Relaxed structures: Mo2As2O

Films of Mo2As2O with (0001) faces were cut to different thicknesses. Each has the bulk's composition, and bare surfaces. Indices refer to the conventional cell of the ordered crystal (R-3m). The in-plane lattice was held at the bulk's, and all atoms relaxed.

The (0001) surface of Mo2As2O (R-3m), 6.3 Å film, relaxed in PBEsol (VASP):
5
Lattice="4.2279 0 0 -2.1139 3.6615 0 0 0 16.7721" pbc="T T F"
As 0 2.441 5.99
Mo 2.114 1.22 6.57
O 2.114 1.22 8.386
Mo 2.114 1.22 10.202
As 0 0 10.782

The (0001) surface of Mo2As2O (R-3m), 12.6 Å film, relaxed in PBEsol (VASP):
10
Lattice="4.2279 0 0 -2.1139 3.6615 0 0 0 23.0861" pbc="T T F"
As 0 2.441 5.998
Mo 2.114 1.22 6.621
O 2.114 1.22 8.368
As 0 0 10.142
Mo 2.114 1.22 10.389
Mo 0 0 12.697
As 2.114 1.22 12.944
O 0 0 14.718
Mo 0 0 16.465
As 0 2.441 17.088

The (0001) surface of Mo2As2O (R-3m), 18.9 Å film, relaxed in PBEsol (VASP):
15
Lattice="4.2279 0 0 -2.1139 3.6615 0 0 0 29.4001" pbc="T T F"
As 0 2.441 6.001
Mo 2.114 1.22 6.627
O 2.114 1.22 8.371
As 0 0 10.202
Mo 2.114 1.22 10.4
Mo 0 0 12.814
As 2.114 1.22 12.96
O 0 0 14.7
As 0 2.441 16.44
Mo 0 0 16.587
Mo 0 2.441 19
As 0 0 19.199
O 0 2.441 21.029
Mo 0 2.441 22.774
As 2.114 1.22 23.399
